Relaxed structures from a DFT study of these cases:
- an O vacancy with added N near the interface of amorphous HfO2 on amorphous In2O3
- an O vacancy near the interface of amorphous HfO2 on amorphous In2O3

They can include metastable forms and reference structures, such as a clean host or a free molecule. Learned potentials proposed many of the starting structures, and made any amorphous part.

A periodic cell (Hf40In52NO157, charge -1), relaxed in r2SCAN:
250
Lattice="11 0 0 0 11 0 0 0 26.2338" pbc="T T T"
O 10.895 9.513 0.026
O 9.528 7.157 0.219
Hf 7.71 8.228 0.188
O 5.894 9.518 0.193
Hf 5.511 5.551 0.307
O 0.043 4.625 0.401
In 9.871 0.278 0.59
O 1.099 0.838 0.575
In 1.815 5.791 0.628
O 3.886 6.578 0.62
O 7.758 0.903 0.728
O 2.745 3.736 0.999
O 2.86 9.673 1.141
In 5.754 0.382 1.357
In 0.793 2.964 1.442
O 3.794 1.304 1.583
In 4.446 8.385 1.608
O 6.523 7.327 1.739
O 8.682 9.33 1.674
O 9.936 2.016 1.856
In 10.685 8.344 1.943
In 7.956 2.892 2.031
O 5.584 4.658 2.072
O 1.472 7.282 2.171
In 2.154 0.154 2.461
O 6.107 2.051 2.618
In 4.187 3.113 2.69
O 1.031 4.763 2.917
O 8.304 4.773 2.943
O 5.604 10.06 3.062
O 0.214 10.183 3.084
O 1.396 1.954 3.29
In 7.454 9.041 3.316
In 6.55 5.902 3.453
O 4.27 7.487 3.538
In 10.172 5.312 3.689
O 9.948 7.428 3.767
In 10.296 1.385 3.867
In 2.367 6.433 3.857
O 8.257 1.987 4.048
O 3.501 4.517 4.2
In 6.334 0.915 4.494
O 2.688 10.497 4.479
O 4.313 2.001 4.59
O 7.132 7.512 4.625
O 10.431 3.37 4.711
In 1.572 3.6 4.695
O 7.907 10.411 4.799
In 4.26 8.997 5.029
In 0.828 9.575 5.068
O 6.457 4.868 5.346
O 2.277 8.015 5.399
In 8.33 3.473 5.565
O 1.232 5.556 5.618
O 10.711 0.432 5.651
In 8.968 7.428 5.73
In 4.824 3.612 5.832
O 9.26 5.396 5.776
O 5.087 10.748 5.996
In 3.183 0.853 6.074
O 6.692 2.263 6.212
O 10.358 8.848 6.442
O 1.838 2.526 6.456
In 8.98 10.505 6.553
O 4.703 7.889 6.842
In 6.09 6.194 7.04
In 2.656 6.656 7.059
In 10.756 4.832 7.197
O 4.234 5.12 7.201
O 9.613 2.92 7.346
O 7.599 7.662 7.335
In 0.327 1.49 7.52
O 4.25 2.221 7.496
O 1.846 10.833 7.504
In 5.965 1.007 7.716
O 7.379 10.411 7.886
O 1.674 4.98 8.166
O 10.075 0.003 8.338
O 10.277 6.612 8.261
In 5.842 8.968 8.337
O 7.387 4.892 8.397
In 3.003 3.49 8.58
In 0.256 9.082 8.569
O 1.799 7.688 8.652
O 4.599 10.71 8.912
In 8.411 6.892 9.133
In 8.579 3.193 9.242
O 5.939 7.017 9.311
O 1.488 2.105 9.357
In 2.579 0.225 9.506
O 6.995 1.559 9.484
O 10.389 4.307 9.581
In 0.814 6.03 9.749
O 9.462 8.795 9.714
In 8.53 10.777 9.873
In 6.037 4.891 10.051
O 4.161 4.12 10.164
O 6.546 9.562 10.412
O 1.263 9.911 10.406
O 9.452 1.665 10.681
In 5.554 0.44 10.754
In 0.19 3.015 11.04
O 7.625 3.949 11.015
O 3.605 0.928 11.241
O 8.079 6.917 11.216
O 1.651 4.738 11.407
O 0.45 7.162 11.444
O 3.611 7.351 11.358
In 5.796 7.753 11.382
In 9.645 8.253 11.803
In 2.001 8.586 11.845
In 3.659 5.318 11.941
O 5.801 5.725 11.996
O 8.876 10.228 12.043
In 8.139 2.402 12.299
O 6.636 0.922 12.405
O 0.941 1.751 12.68
N 9.935 3.922 12.772
In 8.075 5.396 12.81
In 3.078 2.078 12.878
In 0.256 5.549 12.962
In 10.494 0.121 13.099
O 4.272 3.679 13.165
O 5.8 8.759 13.223
O 0.193 9.185 13.233
O 9.554 6.965 13.5
O 3.069 9.15 13.535
In 7.243 10.215 13.459
O 9.206 1.577 13.949
O 7.092 3.436 13.987
O 4.056 6.135 14.226
O 1.466 4.106 14.26
Hf 0.04 2.767 14.544
O 3.625 1.032 14.57
O 7 5.929 14.592
O 0.908 6.633 14.636
Hf 5.384 4.43 14.724
Hf 4.436 8.179 14.747
O 8.707 9.319 14.848
In 2.154 10.495 14.808
O 0.442 0.649 15.035
Hf 10.441 8.063 15.06
O 6.882 0.46 15.192
Hf 2.425 5.584 15.524
Hf 7.899 2.34 15.564
O 9.591 3.742 15.612
O 6.086 8.416 15.841
O 1.129 8.938 15.761
O 3.556 3.932 15.925
O 3.813 9.844 16.073
Hf 4.883 0.71 16.176
O 5.872 2.733 16.196
O 9.357 6.651 16.322
O 3.285 7.289 16.337
Hf 7.198 6.919 16.365
O 9.104 1.038 16.587
O 0.834 2.537 16.563
O 5.674 5.489 16.627
Hf 8.114 10.259 16.588
O 10.118 9.763 17.077
Hf 9.38 4.823 17.288
Hf 0.053 0.814 17.375
O 1.689 5.16 17.361
Hf 2.246 8.634 17.4
O 7.979 3.346 17.451
O 6.186 10.762 17.462
O 3.663 1.287 17.615
Hf 2.521 3.207 17.61
O 7.899 8.481 17.73
O 1.592 10.544 17.845
Hf 6.182 4.122 17.937
O 7.628 5.731 18.193
O 0.642 7.605 18.173
O 4.355 3.567 18.53
O 10.577 4.524 18.801
Hf 9.911 8.706 18.81
O 8.379 10.522 18.842
O 1.484 1.76 18.936
O 10.081 1.603 19.044
Hf 6.518 9.755 19.129
O 3.17 9.114 19.222
Hf 2.913 0.247 19.364
Hf 1.183 5.907 19.379
O 5.833 7.901 19.371
O 2.098 3.978 19.627
O 3.134 6.327 19.59
O 9.068 7.232 19.893
O 4.946 10.826 19.899
O 6.122 4.552 20.045
Hf 0.23 2.996 20.123
Hf 7.146 6.468 20.191
O 10.465 9.955 20.258
Hf 8.915 0.684 20.433
Hf 4.067 3.758 20.502
Hf 4.025 7.725 20.522
O 7.185 1.864 20.598
O 0.521 7.48 20.693
O 3.649 1.793 20.775
O 7.139 10.296 21.076
O 0.275 4.986 21.195
O 1.919 10.819 21.197
O 9.567 2.566 21.328
O 8.408 5.202 21.293
Hf 5.604 0.851 21.538
O 5.492 6.712 21.529
Hf 0.847 9.168 21.744
Hf 7.436 3.551 21.822
Hf 9.883 6.599 21.841
O 1.08 2.546 21.993
O 3.181 4.786 21.988
O 7.807 7.667 21.971
O 5.357 2.931 22.134
O 2.792 8.109 22.06
O 9.308 0.19 22.369
O 10.017 8.592 22.649
O 4.249 10.983 22.724
Hf 2.455 1.117 22.826
Hf 8.04 9.62 22.874
Hf 1.297 4.51 23.035
O 6.468 4.819 23.22
Hf 10.223 1.86 23.27
O 0.603 6.505 23.268
Hf 6.547 6.831 23.388
O 6.779 0.36 23.517
O 8.185 2.789 23.48
Hf 4.437 4.446 23.609
O 6.183 8.859 23.645
O 0.79 0.655 23.781
O 2.993 2.864 23.827
O 1.174 9.086 23.827
O 9.13 6.354 23.876
O 10.719 3.732 24.005
O 4.605 6.47 24.022
Hf 2.654 7.357 24.018
O 2.508 5.286 24.507
Hf 5.047 10.343 24.527
Hf 10.488 7.929 24.684
O 8.609 9.089 24.803
O 3.128 0.449 24.871
O 3.56 8.95 24.888
O 9.374 1.173 25.004
Hf 7.45 1.823 25.099
In 9.413 4.874 25.383
O 4.966 3.938 25.511
O 6.885 6.608 25.472
O 5.491 1.186 25.571
O 1.327 7.46 25.631
Hf 1.836 10.064 25.615
In 3.539 2.268 25.879
O 7.88 3.626 26.169

A periodic cell (Hf40In52NO157, charge +4, net moment 1 μB), relaxed in r2SCAN:
250
Lattice="11 0 0 0 11 0 0 0 26.2338" pbc="T T T"
O 7.671 3.778 0.038
Hf 7.703 8.226 0.182
O 5.89 9.515 0.167
Hf 5.686 5.429 0.371
In 1.898 5.691 0.43
O 9.518 7.207 0.393
In 9.764 0.269 0.5
O 1.121 0.825 0.634
O 10.745 4.664 0.582
O 3.99 6.451 0.581
O 7.65 1.009 0.676
O 2.554 3.719 1.024
O 2.752 9.574 1.221
In 5.732 0.349 1.393
In 4.459 8.327 1.461
O 8.652 9.555 1.55
O 3.782 1.331 1.635
In 0.674 2.924 1.602
O 6.592 7.237 1.69
O 9.856 1.896 1.832
In 10.75 8.548 1.904
In 7.92 2.902 2.038
O 1.107 6.874 2.146
O 5.603 4.565 2.174
In 10.039 5.704 2.371
In 2.172 0.167 2.52
O 6.173 1.922 2.738
In 4.238 3.035 2.777
O 5.524 9.823 2.928
O 8.242 4.81 3.122
O 0.503 4.467 3.2
In 7.531 9.113 3.227
O 0.276 10.142 3.211
O 1.183 1.839 3.443
O 4.257 7.253 3.384
O 9.576 7.552 3.41
In 6.242 6.094 3.514
In 10.137 0.973 3.789
In 2.272 6.303 3.802
O 8.461 2.173 4.031
O 3.303 4.367 4.151
O 2.873 10.561 4.483
O 6.977 7.725 4.621
O 8.185 10.579 4.617
In 6.539 1.042 4.667
O 4.475 1.955 4.698
In 4.382 8.937 4.74
In 1.361 3.477 4.826
O 2.329 8.021 5.147
In 8.378 3.9 5.174
In 1.062 9.739 5.284
O 6.207 5.102 5.397
In 8.94 7.577 5.444
O 10.712 0.457 5.713
O 1.401 5.574 5.707
In 4.708 3.672 5.812
O 5.351 10.547 5.904
O 10.447 3.314 5.958
O 6.902 2.61 6.083
O 8.933 5.664 6.134
In 3.507 0.75 6.219
O 10.491 8.764 6.371
O 2.091 2.42 6.519
O 4.692 7.845 6.641
In 9.009 10.46 6.618
In 2.743 6.851 6.884
In 10.78 5.148 6.961
O 7.907 8.621 7.135
In 5.886 6.078 7.237
O 3.974 5.106 7.252
O 1.993 10.524 7.323
In 0.174 1.781 7.369
O 4.546 2.292 7.585
In 5.921 9.414 7.697
O 7.523 0.213 8.003
In 6.658 2.137 8.049
O 10.256 0.044 8.332
In 2.959 3.479 8.434
O 1.187 4.563 8.439
O 1.474 7.441 8.388
In 0.458 9.258 8.43
O 6.915 4.394 8.552
O 9.732 2.834 8.728
O 9.804 6.115 8.681
O 6.212 7.306 8.844
O 4.578 10.574 8.806
In 8.304 7.602 8.952
O 1.557 1.912 9.212
In 2.671 0.135 9.385
In 8.821 4.497 9.597
In 0.721 6.024 9.76
O 9.764 8.858 9.753
In 8.711 10.754 9.846
O 6.823 9.535 10.058
O 6.53 1.98 10.153
O 3.888 4.136 10.191
O 1.374 9.828 10.307
In 10.967 2.544 10.428
In 5.898 4.042 10.402
In 5.574 0.127 10.592
O 10.52 4.572 10.987
O 8.097 6.952 10.996
In 5.8 7.781 10.951
O 3.651 7.359 11.084
O 3.635 0.531 11.25
O 9.515 1.185 11.206
O 7.848 4.011 11.425
O 0.682 7.011 11.53
O 5.838 5.781 11.621
In 9.698 8.095 11.775
In 2.087 8.578 11.77
In 3.796 5.452 11.979
O 1.964 4.366 12.074
O 8.569 9.911 12.158
In 7.758 2.139 12.324
O 0.821 2.52 12.433
N 2.049 3.046 12.359
O 6.228 0.703 12.558
In 4.029 1.831 12.75
In 7.671 5.692 12.754
In 0.175 5.392 12.935
O 4.761 3.705 12.977
O 5.745 8.491 12.976
In 10.149 10.994 12.996
O 0.041 9.053 13.157
O 9.497 6.62 13.379
O 3.075 9.02 13.509
In 7.058 9.932 13.643
O 9.238 1.788 13.842
O 7.137 3.407 14.069
O 3.989 6.021 14.121
O 0.662 0.636 14.238
O 1.043 4.165 14.486
O 0.947 6.671 14.504
O 3.789 0.961 14.567
O 6.799 5.961 14.596
Hf 4.437 8.041 14.657
In 2.244 10.483 14.702
Hf 0.054 2.517 14.791
Hf 5.387 4.356 14.839
O 8.778 9.245 14.941
Hf 10.525 8.024 14.984
O 7.006 0.451 15.221
Hf 2.343 5.527 15.507
Hf 7.94 2.337 15.601
O 9.612 3.713 15.632
O 6.142 8.466 15.623
O 1.057 9.055 15.743
O 3.506 3.867 15.816
O 3.784 9.788 16.059
Hf 4.928 0.681 16.247
O 3.254 7.232 16.233
O 5.875 2.7 16.25
O 9.301 6.62 16.251
O 9.378 1.043 16.404
Hf 7.209 6.984 16.414
O 0.987 2.121 16.528
O 5.687 5.495 16.69
Hf 8.213 10.281 16.66
Hf 9.369 4.828 17.296
O 1.688 5.041 17.338
Hf 2.34 8.684 17.327
O 10.148 9.818 17.318
O 6.176 10.656 17.422
O 7.997 3.319 17.48
O 3.669 1.25 17.65
Hf 2.55 3.121 17.65
Hf 0.014 0.717 17.706
O 7.895 8.511 17.728
Hf 6.212 4.122 17.999
O 1.613 10.494 17.97
O 0.749 7.532 18.066
O 7.654 5.737 18.212
O 4.35 3.572 18.511
O 10.593 4.542 18.786
O 8.275 10.761 18.804
Hf 10.135 8.587 18.93
O 1.462 1.746 19.02
O 10.015 1.716 19.133
O 3.254 9.087 19.155
Hf 6.54 9.771 19.156
Hf 1.234 5.883 19.335
Hf 2.946 0.223 19.427
O 5.857 7.902 19.36
O 2.104 3.958 19.629
O 3.176 6.276 19.588
O 9.03 7.275 19.931
O 4.97 10.834 19.924
O 6.112 4.561 20.066
Hf 0.211 3.044 20.191
Hf 7.136 6.482 20.218
O 10.48 10.021 20.247
Hf 8.848 0.733 20.491
Hf 4.07 3.79 20.513
Hf 4.028 7.722 20.494
O 0.464 7.561 20.554
O 7.165 1.928 20.678
O 3.677 1.816 20.784
O 7.17 10.322 21.099
O 0.284 5.017 21.186
O 1.933 10.821 21.224
O 8.415 5.213 21.311
O 9.541 2.604 21.425
O 5.478 6.727 21.5
Hf 5.592 0.891 21.574
Hf 9.884 6.612 21.845
Hf 0.857 9.189 21.769
Hf 7.435 3.602 21.907
O 1.078 2.562 22.011
O 3.171 4.789 22.007
O 7.801 7.651 22.032
O 2.759 8.149 22.008
O 5.343 2.971 22.196
O 9.303 0.201 22.408
O 10.02 8.588 22.644
O 4.229 0.009 22.741
Hf 2.445 1.139 22.856
Hf 8.059 9.615 22.885
Hf 1.317 4.519 23.026
O 0.682 6.561 23.18
Hf 10.226 1.861 23.308
O 6.437 4.884 23.256
Hf 6.419 6.909 23.386
O 6.759 0.471 23.532
O 8.239 3.025 23.643
Hf 4.424 4.454 23.638
O 6.171 8.946 23.624
O 0.774 0.661 23.802
O 2.959 2.889 23.849
O 1.161 9.099 23.849
O 9.275 6.32 23.928
O 4.502 6.518 23.908
Hf 2.621 7.398 23.98
O 10.829 3.699 24.102
O 2.473 5.301 24.544
Hf 5.008 10.38 24.543
Hf 10.494 7.904 24.7
O 8.629 9.047 24.798
O 3.092 0.466 24.886
O 3.537 8.964 24.932
O 9.279 1.223 24.99
Hf 7.326 1.857 25.088
In 9.296 4.678 25.223
O 6.859 6.638 25.417
O 4.906 3.93 25.547
O 5.399 1.192 25.607
O 1.304 7.432 25.643
Hf 1.824 10.092 25.65
In 3.437 2.282 25.919
O 10.883 9.541 26.228

A periodic cell (Hf40In52NO157, charge -1), relaxed in r2SCAN:
250
Lattice="11 0 0 0 11 0 0 0 26.2338" pbc="T T T"
O 10.885 9.491 0.017
Hf 7.717 8.143 0.213
Hf 5.555 5.5 0.322
O 9.525 7.151 0.266
O 5.842 9.476 0.255
O 10.995 4.574 0.399
O 3.873 6.474 0.534
In 9.845 0.236 0.629
O 1.072 0.837 0.568
In 1.797 5.708 0.597
O 7.738 0.862 0.744
O 2.722 3.686 0.994
O 2.798 9.68 1.118
In 5.732 0.351 1.39
In 0.763 2.921 1.427
In 4.329 8.304 1.44
O 3.782 1.277 1.594
O 6.482 7.205 1.646
O 8.661 9.327 1.679
O 9.906 1.985 1.883
In 10.711 8.325 1.909
In 7.932 2.874 2.044
O 5.568 4.62 2.098
O 1.503 7.261 2.094
In 2.123 0.155 2.452
O 6.095 2.031 2.63
In 4.177 3.078 2.701
O 1.017 4.76 2.886
O 8.273 4.748 2.986
O 0.192 10.191 3.063
O 5.618 10.161 3.214
O 1.376 1.957 3.29
In 7.479 9.169 3.348
In 6.519 5.926 3.444
O 4.24 7.509 3.41
In 10.16 5.332 3.645
In 2.346 6.441 3.805
O 10.034 7.454 3.758
In 10.279 1.412 3.906
O 8.236 1.994 4.08
O 3.485 4.512 4.182
O 7.177 7.556 4.509
O 2.667 10.558 4.499
In 6.324 0.95 4.564
O 4.332 1.997 4.642
O 10.413 3.403 4.713
In 1.552 3.611 4.678
In 4.219 9.049 4.865
O 7.883 10.438 4.934
In 0.782 9.588 5.041
O 2.23 8.044 5.294
O 6.425 4.988 5.393
In 8.307 3.552 5.532
O 1.225 5.585 5.564
O 10.703 0.459 5.685
O 9.242 5.463 5.707
In 8.974 7.494 5.675
In 4.794 3.712 5.814
In 3.181 0.871 6.138
O 6.669 2.372 6.213
O 5.079 10.687 6.16
O 1.802 2.551 6.448
O 10.362 8.889 6.466
O 4.619 7.915 6.642
In 8.977 10.536 6.663
In 2.619 6.723 6.997
In 10.734 4.923 7.12
In 6.031 6.338 7.122
O 4.195 5.201 7.219
O 7.584 7.891 7.187
O 9.584 3.057 7.368
In 0.314 1.568 7.548
O 4.19 2.337 7.456
O 1.88 10.893 7.608
In 5.975 1.348 7.87
In 5.705 9.322 7.901
O 1.613 5.05 8.115
O 7.385 10.753 8.069
O 10.118 6.548 8.305
O 10.116 0.078 8.383
O 7.288 5.153 8.549
In 2.953 3.592 8.56
O 1.725 7.709 8.588
In 0.354 9.242 8.589
O 4.693 10.945 9.018
In 8.27 7.164 9.089
O 5.94 7.634 9.122
In 8.659 3.445 9.31
O 1.498 2.151 9.378
In 2.65 0.331 9.624
O 6.588 2.392 9.573
O 10.5 4.296 9.716
In 0.748 6.064 9.732
O 9.533 8.873 9.695
In 8.6 10.806 9.994
In 6.027 4.521 10.144
O 4.045 4.2 10.173
O 1.332 9.967 10.441
O 9.281 1.779 10.562
In 5.587 0.848 10.878
O 6.659 10.016 10.852
In 0.319 2.92 11.085
O 7.815 4.277 11.231
O 7.913 7.297 11.181
In 5.676 8.012 11.182
O 3.608 1.143 11.342
O 3.565 7.449 11.263
O 0.417 7.174 11.442
O 1.669 4.811 11.458
O 5.729 5.905 11.736
In 9.663 8.291 11.816
In 1.976 8.598 11.88
In 3.651 5.425 11.959
O 9.034 10.302 12.065
In 8.34 2.629 12.428
O 6.772 1.231 12.492
In 7.685 5.839 12.731
O 1.001 1.511 12.759
N 10.228 3.658 12.817
In 0.153 5.508 12.926
In 3.035 2.242 13.055
O 4.458 3.708 13.114
O 5.832 8.7 13.204
In 7.199 10.29 13.223
In 10.499 -0.001 13.337
O 0.211 9.055 13.297
O 9.461 6.866 13.433
O 3.118 9.087 13.559
O 9.251 1.525 14.056
O 7.199 3.503 14.184
O 1.675 3.9 14.206
O 3.978 6.099 14.158
Hf 0.128 2.681 14.547
O 3.673 1.016 14.61
O 6.716 6.037 14.568
O 0.777 6.428 14.717
Hf 4.523 8.107 14.716
O 8.738 9.316 14.682
Hf 5.404 4.333 14.797
In 2.238 10.453 14.822
Hf 10.432 8.034 15.114
O 6.885 0.36 15.154
O 0.498 0.557 15.173
Hf 2.428 5.511 15.501
Hf 7.95 2.214 15.609
O 9.696 3.636 15.661
O 1.199 8.833 15.717
O 3.611 3.878 15.949
O 6.166 8.43 15.859
O 3.85 9.763 16.093
Hf 4.933 0.636 16.199
O 5.905 2.609 16.271
O 9.239 6.539 16.269
O 3.34 7.187 16.329
Hf 7.156 6.842 16.436
Hf 8.084 10.08 16.483
O 9.129 0.834 16.624
O 0.905 2.481 16.622
O 5.712 5.37 16.705
O 10.043 9.361 16.894
Hf 9.409 4.744 17.284
Hf 0.1 0.795 17.381
O 1.741 5.082 17.366
Hf 2.28 8.542 17.37
O 8.047 3.245 17.478
O 6.251 10.722 17.488
O 3.665 1.181 17.636
Hf 2.577 3.146 17.641
O 7.838 8.374 17.769
O 1.518 10.431 17.876
Hf 6.248 3.995 17.996
O 0.672 7.503 18.145
O 7.655 5.627 18.248
O 4.411 3.449 18.565
O 10.615 4.465 18.799
Hf 9.921 8.625 18.8
O 8.49 10.377 18.831
O 10.088 1.567 19.046
O 1.506 1.681 18.97
Hf 6.579 9.673 19.122
O 3.168 9.044 19.207
Hf 2.924 0.161 19.364
Hf 1.218 5.838 19.364
O 5.842 7.837 19.381
O 2.136 3.905 19.638
O 3.163 6.265 19.589
O 9.081 7.182 19.902
O 4.967 10.718 19.912
Hf 0.248 2.934 20.131
O 6.15 4.465 20.089
Hf 7.159 6.398 20.205
O 10.513 9.89 20.251
Hf 8.957 0.595 20.426
Hf 4.099 3.671 20.525
Hf 4.036 7.675 20.515
O 7.216 1.789 20.595
O 0.534 7.409 20.671
O 3.677 1.704 20.788
O 7.188 10.234 21.065
O 0.296 4.91 21.196
O 1.942 10.747 21.218
O 9.592 2.487 21.347
O 8.437 5.132 21.299
Hf 5.63 0.77 21.529
O 5.495 6.646 21.519
Hf 0.861 9.094 21.731
Hf 7.46 3.481 21.828
Hf 9.915 6.526 21.837
O 1.1 2.465 21.998
O 3.204 4.717 21.991
O 7.815 7.595 21.988
O 2.804 8.055 22.062
O 5.385 2.847 22.151
O 9.339 0.114 22.374
O 10.026 8.519 22.645
O 4.272 10.921 22.734
Hf 2.483 1.056 22.821
Hf 8.057 9.551 22.881
Hf 1.327 4.441 23.026
O 6.477 4.769 23.21
O 0.648 6.449 23.232
Hf 10.244 1.779 23.283
Hf 6.516 6.788 23.378
O 6.801 0.305 23.526
O 8.218 2.757 23.51
Hf 4.454 4.391 23.618
O 6.174 8.818 23.646
O 0.826 0.589 23.824
O 3.008 2.813 23.821
O 1.169 9.028 23.826
O 9.2 6.277 23.894
O 10.758 3.648 24.006
O 4.589 6.424 23.993
Hf 2.643 7.301 24.021
O 2.512 5.223 24.51
Hf 5.046 10.297 24.539
Hf 10.484 7.863 24.687
O 8.593 9.01 24.803
O 3.152 0.421 24.87
O 3.54 8.908 24.918
O 9.376 1.108 25.019
Hf 7.449 1.755 25.103
In 9.404 4.745 25.326
O 6.904 6.548 25.43
O 4.984 3.883 25.517
O 5.496 1.129 25.582
O 1.29 7.37 25.616
Hf 1.796 10.081 25.562
In 3.547 2.239 25.88
O 7.856 3.578 26.18

A periodic cell (Hf40In52NO157, charge +1), relaxed in r2SCAN:
250
Lattice="11 0 0 0 11 0 0 0 26.2338" pbc="T T T"
O 10.89 9.506 -0.002
O 9.533 7.16 0.239
Hf 7.724 8.175 0.173
O 5.86 9.492 0.237
Hf 5.618 5.475 0.306
O 10.995 4.604 0.434
In 1.839 5.707 0.495
O 3.932 6.457 0.514
In 9.839 0.25 0.626
O 1.061 0.832 0.589
O 7.725 0.912 0.743
O 2.706 3.694 1.002
O 2.806 9.654 1.128
In 5.714 0.359 1.373
In 0.755 2.921 1.432
In 4.358 8.295 1.402
O 3.758 1.275 1.584
O 6.522 7.225 1.642
O 8.681 9.366 1.629
O 9.9 2.005 1.906
In 10.727 8.302 1.865
In 7.905 2.856 2.027
O 5.567 4.608 2.092
O 1.493 7.179 2.067
In 2.113 0.132 2.456
O 6.075 2.018 2.644
In 4.174 3.063 2.688
O 0.959 4.705 2.972
O 0.214 10.119 3.062
O 8.163 4.666 3.193
O 5.604 10.132 3.177
O 1.332 1.921 3.319
In 7.478 9.155 3.266
O 4.29 7.414 3.39
In 6.302 6.007 3.462
In 10.107 5.321 3.625
O 9.935 7.423 3.682
In 2.349 6.375 3.765
In 10.256 1.417 3.939
O 8.224 1.938 4.057
O 3.468 4.483 4.173
In 6.321 0.895 4.547
O 7.045 7.617 4.507
O 2.685 10.488 4.487
O 4.306 1.959 4.627
In 1.548 3.552 4.693
In 4.257 8.982 4.846
O 10.37 3.405 4.876
O 7.909 10.374 4.897
In 0.791 9.532 5.03
O 2.24 7.973 5.245
In 8.145 3.664 5.311
O 6.301 5.027 5.397
O 1.272 5.523 5.644
In 8.859 7.524 5.575
O 10.704 0.406 5.687
O 9.186 5.504 5.736
In 4.753 3.654 5.816
In 3.201 0.798 6.106
O 5.118 10.626 6.115
O 6.663 2.389 6.167
O 10.35 8.787 6.449
O 1.829 2.489 6.458
In 8.99 10.474 6.637
O 4.581 7.855 6.674
In 10.724 4.828 6.98
In 2.584 6.681 6.972
O 4.062 5.12 7.247
In 5.958 6.269 7.183
O 7.593 7.799 7.217
O 4.207 2.244 7.444
In 0.307 1.506 7.538
O 9.762 3.028 7.639
O 1.87 10.795 7.555
In 6.026 1.299 7.825
In 5.758 9.244 7.896
O 7.414 10.693 8.035
O 1.365 4.785 8.302
O 10.122 10.99 8.386
In 2.927 3.517 8.479
O 7.116 5.035 8.52
O 1.462 7.483 8.498
In 0.368 9.22 8.572
O 9.834 5.75 8.745
O 4.698 10.814 8.942
In 8.204 7.074 9.139
O 5.952 7.55 9.138
O 1.502 2.035 9.361
In 8.789 3.732 9.355
In 2.696 0.22 9.529
O 6.49 2.185 9.615
O 9.562 8.724 9.669
In 0.713 5.941 9.867
In 8.643 10.746 9.971
In 5.89 4.313 10.097
O 3.913 4.063 10.186
O 1.384 9.877 10.368
O 9.421 1.787 10.564
In 5.584 0.636 10.805
O 6.736 9.873 10.775
O 10.19 4.396 10.946
In 0.426 2.683 11.052
O 7.636 4.076 11.094
O 3.576 7.397 11.249
In 5.739 7.846 11.223
O 3.6 0.93 11.313
O 7.988 7.149 11.252
O 1.671 4.699 11.541
O 0.501 7.155 11.505
O 5.747 5.763 11.729
In 9.713 8.26 11.825
In 3.662 5.39 11.945
In 2.03 8.61 11.892
O 9.045 10.278 12.054
In 8.227 2.484 12.285
O 6.699 1.094 12.472
N 9.791 4.198 12.456
In 7.908 5.602 12.734
O 1.012 1.777 12.833
In 3.141 2.143 12.93
O 4.393 3.705 13.13
In 0.298 5.562 13.053
O 5.843 8.655 13.183
In 7.188 10.208 13.228
O 0.315 9.146 13.294
O 9.582 6.995 13.536
O 3.178 9.097 13.552
In 10.295 10.91 13.597
O 9.357 1.737 13.947
O 7.184 3.498 14.027
O 4.074 6.12 14.204
O 1.476 4.111 14.314
O 3.664 1.032 14.585
O 6.899 5.998 14.56
Hf 0.203 2.675 14.711
Hf 4.55 8.151 14.747
O 8.872 9.502 14.7
Hf 5.425 4.399 14.752
O 0.921 6.599 14.75
In 2.262 10.451 14.797
O 6.938 0.436 15.133
Hf 10.516 8.052 15.133
O 0.543 0.585 15.182
Hf 7.951 2.316 15.536
O 9.707 3.78 15.54
Hf 2.497 5.577 15.566
O 6.256 8.482 15.793
O 1.233 8.921 15.772
O 3.6 3.898 15.921
O 3.912 9.818 16.074
Hf 4.946 0.691 16.177
O 5.928 2.702 16.201
O 9.339 6.642 16.305
Hf 7.221 6.893 16.392
O 3.396 7.26 16.365
O 9.168 0.979 16.537
Hf 8.12 10.214 16.526
O 0.885 2.493 16.634
O 5.724 5.45 16.661
O 10.133 9.638 16.996
Hf 9.448 4.808 17.258
Hf 0.091 0.745 17.434
O 8.067 3.329 17.391
O 1.759 5.121 17.384
Hf 2.313 8.586 17.418
O 6.26 10.778 17.46
O 3.694 1.252 17.613
Hf 2.597 3.172 17.653
O 7.92 8.456 17.725
O 1.605 10.478 17.9
Hf 6.264 4.073 17.952
O 0.681 7.559 18.137
O 7.691 5.686 18.202
O 4.424 3.535 18.534
O 10.626 4.498 18.782
Hf 9.944 8.677 18.803
O 8.457 10.489 18.817
O 10.098 1.599 19.045
O 1.517 1.722 18.958
Hf 6.578 9.739 19.12
O 3.233 9.098 19.221
Hf 2.96 0.218 19.377
Hf 1.226 5.877 19.372
O 5.881 7.889 19.363
O 2.151 3.943 19.637
O 3.17 6.316 19.567
O 9.095 7.225 19.892
O 4.999 10.81 19.89
O 6.183 4.512 20.046
Hf 0.259 2.972 20.129
Hf 7.186 6.441 20.182
O 10.51 9.944 20.238
Hf 8.948 0.656 20.438
Hf 4.121 3.736 20.51
Hf 4.064 7.704 20.51
O 7.223 1.847 20.603
O 0.544 7.46 20.656
O 3.695 1.771 20.774
O 7.193 10.283 21.062
O 0.306 4.952 21.183
O 1.953 10.798 21.202
O 9.597 2.537 21.346
O 8.45 5.181 21.293
Hf 5.638 0.836 21.533
O 5.519 6.664 21.489
Hf 0.876 9.142 21.72
Hf 7.478 3.535 21.832
Hf 9.925 6.573 21.829
O 1.103 2.509 21.994
O 3.212 4.76 21.984
O 7.826 7.64 21.976
O 2.821 8.103 22.037
O 5.394 2.912 22.14
O 9.341 0.162 22.378
O 10.041 8.565 22.63
O 4.276 10.971 22.724
Hf 2.475 1.095 22.824
Hf 8.067 9.592 22.87
Hf 1.332 4.476 23.017
O 6.491 4.808 23.218
O 0.671 6.492 23.215
Hf 10.244 1.826 23.292
Hf 6.519 6.828 23.354
O 6.804 0.358 23.526
O 8.225 2.81 23.52
Hf 4.465 4.422 23.605
O 6.186 8.859 23.634
O 0.818 0.634 23.819
O 3.01 2.848 23.815
O 1.192 9.073 23.804
O 9.225 6.317 23.88
O 4.587 6.459 23.944
O 10.771 3.696 24.016
Hf 2.659 7.342 23.987
O 2.514 5.258 24.518
Hf 5.048 10.332 24.52
Hf 10.501 7.903 24.664
O 8.613 9.049 24.787
O 3.142 0.439 24.868
O 3.56 8.929 24.91
O 9.371 1.162 25.033
Hf 7.441 1.798 25.094
In 9.415 4.799 25.337
O 6.911 6.581 25.406
O 4.984 3.893 25.503
O 5.488 1.155 25.58
O 1.317 7.429 25.6
Hf 1.809 10.079 25.57
In 3.538 2.257 25.87
O 7.827 3.659 26.204
